Relaxed surfaces of Ba5Sc2Nb14O23F2 (I4/mmm)

Miller indices refer to the conventional cell with roughly a = 4.2 Å, c = 71.8 Å. A slab's termination, or an adsorbate's site, needn't be the most stable one. Unless it was free, the lattice is the bulk crystal's, which may come from another functional.

A (103) slab (15 Ba, 6 F, 42 Nb, 69 O and 6 Sc atoms), relaxed in r2SCAN with the first 63 atoms held:
138
Lattice="4.1934 0 0 -2.0967 36.4532 0 0 0 29.735" pbc="T T F"
Nb 0 3.966 12.115
O 2.097 3.966 12.115
F 2.097 16.957 12.262
O 0 29.813 12.386
Nb 2.097 29.889 12.399
Nb 2.097 6.071 12.484
O 0 19.095 12.637
Sc 2.097 19.331 12.678
Nb 0 8.028 12.827
O 2.097 8.127 12.844
O 2.097 31.945 12.759
O 2.097 21.29 13.022
Ba 0 33.921 13.105
O 0 10.098 13.189
O 0 23.261 13.367
Nb 2.097 23.36 13.384
Sc 0 12.057 13.533
O 2.097 35.896 13.452
O 2.097 12.293 13.574
Nb 0 25.317 13.727
Nb 0 1.499 13.812
O 2.097 1.575 13.825
F 0 14.431 13.949
O 0 27.422 14.096
Nb 2.097 27.422 14.096
O 0 3.604 14.18
Ba 0 17.131 14.421
O 2.097 5.631 14.536
Nb 0 5.71 14.549
Nb 0 29.528 14.465
O 2.097 18.733 14.702
Nb 2.097 31.491 14.808
O 0 31.583 14.825
O 0 7.766 14.909
Ba 0 20.887 15.079
O 2.097 33.559 15.171
Ba 2.097 9.778 15.262
O 2.097 22.899 15.432
O 0 35.534 15.517
Nb 2.097 35.627 15.533
O 0 11.931 15.639
O 0 25.034 15.806
Nb 2.097 24.955 15.792
Nb 2.097 1.137 15.877
Ba 2.097 13.534 15.92
Nb 0 3.243 16.246
O 2.097 3.242 16.246
O 2.097 27.061 16.161
F 2.097 16.233 16.393
O 0 29.09 16.516
Nb 2.097 29.166 16.53
Nb 2.097 5.348 16.615
O 0 18.371 16.767
Sc 2.097 18.608 16.809
O 2.097 31.222 16.89
Nb 0 7.305 16.957
O 2.097 7.404 16.975
O 2.097 20.567 17.152
Ba 0 33.197 17.236
O 0 9.374 17.32
O 0 22.537 17.497
Nb 2.097 22.636 17.515
O 2.097 35.173 17.582
O 2.097 28.817 7.983
O 0 30.793 8.275
Nb 2.097 30.822 8.38
O 0 19.743 8.504
Sc 2.097 20.189 8.68
O 2.097 32.821 8.697
O 2.097 22.047 9.133
O 0 24.102 9.096
Ba 0 34.68 9.128
O 0 0.229 9.364
Nb 2.097 24.122 9.376
O 2.097 2.272 9.679
Nb 0 26.079 9.707
Nb 2.097 28.192 9.726
Nb 0 2.253 9.793
O 0 28.159 9.837
O 0 4.336 10.108
Nb 0 30.314 10.243
F 0 15.3 10.4
Ba 0 17.806 10.361
O 2.097 6.402 10.462
O 2.097 19.43 10.525
Nb 0 6.407 10.566
Nb 2.097 32.266 10.677
O 0 8.427 10.839
O 0 32.352 10.763
Ba 0 21.65 10.949
O 2.097 34.336 11.011
Ba 2.097 10.43 11.309
O 2.097 23.671 11.294
O 0 36.269 11.413
Nb 2.097 36.408 11.362
O 0 12.399 11.509
Ba 2.097 14.149 11.619
Nb 2.097 25.773 11.625
Nb 2.097 1.898 11.674
O 0 25.777 11.687
O 2.097 27.805 12.009
Sc 0 11.337 17.623
O 2.097 11.511 17.715
Nb 0 0.759 18.028
O 2.097 0.853 17.981
Nb 0 24.59 17.99
F 0 13.626 18.066
Nb 2.097 26.706 18.181
O 0 2.85 18.361
O 0 26.715 18.393
Nb 0 28.808 18.505
O 2.097 4.861 18.677
Ba 0 16.466 18.679
Nb 0 4.931 18.759
O 2.097 18.248 18.832
Nb 2.097 30.82 18.836
Ba 0 20.149 19.004
O 0 30.823 19.017
O 0 6.994 19.065
O 2.097 32.854 19.164
Ba 2.097 9.016 19.377
O 2.097 22.085 19.509
Nb 2.097 34.879 19.562
O 0 11.203 19.825
O 0 34.819 19.754
F 2.097 15.324 19.869
Nb 2.097 23.978 19.862
Nb 2.097 0.428 19.958
Ba 2.097 12.806 19.982
O 0 24.153 20.018
Nb 0 2.491 20.368
Nb 2.097 4.54 20.675
O 2.097 2.407 20.777
Nb 0 6.52 20.998
O 0 8.584 21.232
O 2.097 6.52 21.264
Sc 0 10.448 21.667
O 2.097 10.897 21.849
